Relaxed crystal structures

TaRh7 (Fm-3m), relaxed in r2SCAN:
{"group": "Fm-3m", "cell": {"a": 7.668}, "sites": [["Ta", "4a", 0, 0, 0], ["Rh", "4b", 0.5, 0.5, 0.5], ["Rh", "24d", 0, 0.25, 0.25]]}

Ta5Mo (P4/mmm), relaxed in LDA:
{"group": "P4/mmm", "cell": {"a": 3.213, "c": 9.753}, "sites": [["Ta", "1a", 0, 0, 0], ["Ta", "2g", 0, 0, 0.3411], ["Ta", "2h", 0.5, 0.5, 0.1674], ["Mo", "1d", 0.5, 0.5, 0.5]]}

TaRh7 (P4/mmm), relaxed in r2SCAN:
{"group": "P4/mmm", "cell": {"a": 3.838, "c": 7.676}, "sites": [["Ta", "1a", 0, 0, 0], ["Rh", "1c", 0.5, 0.5, 0], ["Rh", "4i", 0, 0.5, 0.2503], ["Rh", "1b", 0, 0, 0.5], ["Rh", "1d", 0.5, 0.5, 0.5]]}
